Relaxed structures: P-4m2 AlInP2(112) [zincblende (110)] on Fd-3m La2Zr2O7(110)

2 cells of AlInP2(112) on 1 of La2Zr2O7(110), with [11-1] along [1-10]; the film is strained by −4.7% and −4.9% in the plane and +3.9% along its normal. The learned potential PET-MAD placed the film on the substrate, for up to three pairs of terminations. DFT then relaxed up to 6 Å on each side of the interface, with the rest of the substrate held and the rest of the film rigid, and the same atoms of each slab alone.

The interface (18 Al, 18 In, 20 La, 70 O, 36 P and 20 Zr atoms), relaxed in r2SCAN+rVV10:
182
Lattice="7.6252 0 0 0 10.7837 0 0 0 51.84" pbc="T T F"
O 1.7 8.136 6.71
O 5.925 8.134 6.716
La 3.809 9.623 6.938
Zr 0 9.255 7.035
O 1.493 0.008 7.263
O 6.132 0.007 7.262
O 3.814 0.68 8.583
La 1.927 6.744 8.716
La 5.697 6.744 8.71
O 3.81 8.34 8.749
O 0 2.134 8.804
O 3.813 5.228 8.793
Zr 1.81 1.202 8.879
Zr 5.815 1.199 8.878
O 0 5.549 8.862
O 0.003 8.571 8.869
O 2.254 2.711 10.255
O 5.368 2.712 10.251
O 1.597 10.747 10.401
O 6.027 10.748 10.403
Zr 3.811 4.118 10.562
La 7.624 4.053 10.556
La 3.812 9.314 10.791
Zr 0 9.361 10.782
O 1.597 8.108 11.043
O 6.028 8.105 11.039
O 2.242 5.39 11.065
O 5.381 5.387 11.07
O 3.813 0 12.601
La 1.906 1.348 12.601
La 5.719 1.348 12.601
O 0 2.696 12.601
O 3.813 3.158 12.601
O 0 5.854 12.601
Zr 1.906 6.74 12.601
Zr 5.719 6.74 12.601
O 3.813 7.626 12.601
O 0 10.322 12.601
O 2.233 5.392 14.18
O 5.392 5.392 14.18
O 1.579 8.088 14.18
O 6.046 8.088 14.18
La 0 4.044 14.507
Zr 3.813 4.044 14.507
Zr 0 9.436 14.507
La 3.813 9.436 14.507
O 1.579 0 14.834
O 6.046 0 14.834
O 2.233 2.696 14.834
O 5.392 2.696 14.834
O 3.813 0.462 16.413
Zr 1.906 1.348 16.413
Zr 5.719 1.348 16.413
O 0 2.234 16.413
O 3.813 4.93 16.413
O 0 5.392 16.413
La 1.906 6.74 16.413
La 5.719 6.74 16.413
O 3.813 8.088 16.413
O 0 8.55 16.413
O 1.579 0 17.993
O 6.046 0 17.993
O 2.233 2.696 17.993
O 5.392 2.696 17.993
La 0 4.044 18.32
Zr 3.813 4.044 18.32
Zr 0 9.436 18.32
La 3.813 9.436 18.32
O 2.233 5.392 18.646
O 5.392 5.392 18.646
O 1.579 8.088 18.646
O 6.046 8.088 18.646
O 3.813 0 20.226
La 1.906 1.348 20.226
La 5.719 1.348 20.226
O 0 2.696 20.226
O 3.813 3.158 20.226
O 0 5.854 20.226
Zr 1.906 6.74 20.226
Zr 5.719 6.74 20.226
O 3.813 7.626 20.226
O 0 10.322 20.226
O 2.242 5.407 21.773
O 5.395 5.418 21.802
O 1.587 8.097 21.815
O 6.042 8.097 21.803
La 3.818 9.306 22.057
Zr 7.623 9.355 22.099
La 0.008 4.084 22.22
Zr 3.813 4.12 22.221
O 1.61 10.762 22.416
O 6.008 10.764 22.395
O 2.224 2.742 22.492
O 5.398 2.737 22.484
Zr 1.817 1.276 23.888
Zr 5.798 1.261 23.884
O 7.618 2.176 24.029
O 3.807 5.175 24.007
O 0.011 5.554 23.956
La 5.679 6.65 24.138
O 3.849 8.236 24.09
O 7.61 8.575 24.052
O 3.807 0.799 24.201
La 1.946 6.695 24.169
O 6.077 10.682 25.352
O 1.545 10.78 25.437
Zr 0.023 9.446 25.868
La 3.786 9.735 25.887
O 1.718 8.246 26.278
O 6.05 8.204 26.517
P 3.996 5.875 27.686
P 3.94 0.968 28.027
P 7.59 5.594 28.005
Al 5.891 7.2 27.979
In 1.898 7.133 28.13
P 7.584 0.472 28.153
In 1.808 1.998 28.644
Al 5.882 1.87 28.733
In 3.925 4.979 30.027
P 5.856 8.662 29.963
In 3.893 10.19 30.107
Al 0.084 4.91 30.218
P 1.914 8.681 30.192
Al 0.057 10.077 30.22
P 5.894 3.482 30.324
P 1.932 3.535 30.52
P 0.143 0.649 32.17
P 0.134 6.162 32.224
Al 1.988 2.061 32.347
Al 2.011 7.513 32.275
In 5.749 7.601 32.269
P 3.796 0.603 32.352
In 5.762 2.098 32.386
P 3.815 6.06 32.356
P 2.05 3.384 34.279
P 2.05 8.776 34.279
Al 3.879 4.795 34.383
In 0.076 4.866 34.391
Al 3.879 10.187 34.383
In 0.076 10.258 34.391
P 5.715 3.398 34.494
P 5.715 8.79 34.494
P 3.946 0.689 36.363
P 3.946 6.08 36.363
Al 5.774 2.099 36.467
In 1.971 2.17 36.474
Al 5.774 7.491 36.467
In 1.971 7.562 36.474
P 7.611 0.702 36.578
P 7.611 6.094 36.578
P 5.841 3.384 38.446
P 5.841 8.776 38.446
Al 0.045 4.795 38.55
In 3.867 4.866 38.558
Al 0.045 10.187 38.55
In 3.867 10.258 38.558
P 1.881 3.398 38.661
P 1.881 8.79 38.661
P 0.111 0.642 40.566
Al 1.937 2.069 40.598
In 5.78 2.155 40.605
P 0.111 6.034 40.566
Al 1.937 7.46 40.598
In 5.78 7.547 40.605
P 3.791 0.685 40.764
P 3.791 6.077 40.764
P 2.006 3.415 42.537
P 2.006 8.806 42.537
P 5.675 3.365 42.797
Al 3.853 4.795 42.78
In 0.021 4.873 42.849
P 5.675 8.757 42.797
Al 3.853 10.186 42.78
In 0.021 10.265 42.849
Al 5.716 1.66 44.373
In 1.968 1.789 44.388
Al 5.716 7.052 44.373
In 1.968 7.181 44.388
P 3.91 0.387 44.931
P 3.91 5.779 44.931
P 7.58 0.608 45.158
P 7.58 6 45.158

The strained slab of P-4m2 AlInP2(112) [zincblende (110)] alone (18 Al, 18 In and 36 P atoms), relaxed in r2SCAN+rVV10:
72
Lattice="7.6252 0 0 0 10.7837 0 0 0 30.72" pbc="T T F"
P 3.976 0.615 6.654
P 3.976 6.006 6.654
P 7.615 0.382 6.877
P 7.615 5.774 6.877
In 1.944 1.789 7.39
In 1.944 7.18 7.39
Al 5.828 1.681 7.453
Al 5.828 7.073 7.453
P 5.867 3.379 9.036
Al 0.072 4.812 9.039
In 3.891 4.884 8.961
P 5.867 8.771 9.036
Al 0.072 10.204 9.038
In 3.891 10.275 8.96
P 1.911 3.409 9.264
P 1.912 8.801 9.264
P 0.137 0.683 11.065
P 0.137 6.075 11.066
P 3.81 0.641 11.247
Al 1.987 2.078 11.216
In 5.77 2.151 11.227
P 3.81 6.033 11.247
Al 1.987 7.47 11.216
In 5.77 7.543 11.227
P 2.045 3.386 13.167
P 2.045 8.778 13.167
Al 3.874 4.797 13.271
In 0.071 4.868 13.279
Al 3.874 10.189 13.271
In 0.071 10.26 13.279
P 5.71 3.399 13.382
P 5.71 8.791 13.382
P 3.941 0.69 15.251
P 3.941 6.082 15.251
Al 5.77 2.101 15.355
In 1.966 2.172 15.363
Al 5.77 7.493 15.355
In 1.966 7.564 15.363
P 7.606 0.703 15.466
P 7.606 6.095 15.466
P 5.836 3.386 17.335
P 5.836 8.778 17.335
Al 0.04 4.797 17.439
In 3.862 4.868 17.446
Al 0.04 10.189 17.439
In 3.862 10.26 17.446
P 1.877 3.399 17.549
P 1.877 8.791 17.549
P 0.106 0.644 19.455
Al 1.933 2.07 19.486
In 5.775 2.157 19.494
P 0.106 6.036 19.455
Al 1.933 7.462 19.486
In 5.775 7.548 19.494
P 3.786 0.687 19.652
P 3.786 6.079 19.652
P 2.001 3.416 21.426
P 2.001 8.808 21.426
P 5.67 3.366 21.685
Al 3.848 4.796 21.668
In 0.016 4.875 21.737
P 5.67 8.758 21.685
Al 3.848 10.188 21.668
In 0.016 10.267 21.737
Al 5.711 1.662 23.262
In 1.963 1.791 23.277
Al 5.711 7.053 23.262
In 1.963 7.183 23.277
P 3.905 0.388 23.82
P 3.905 5.78 23.82
P 7.576 0.61 24.046
P 7.576 6.002 24.046
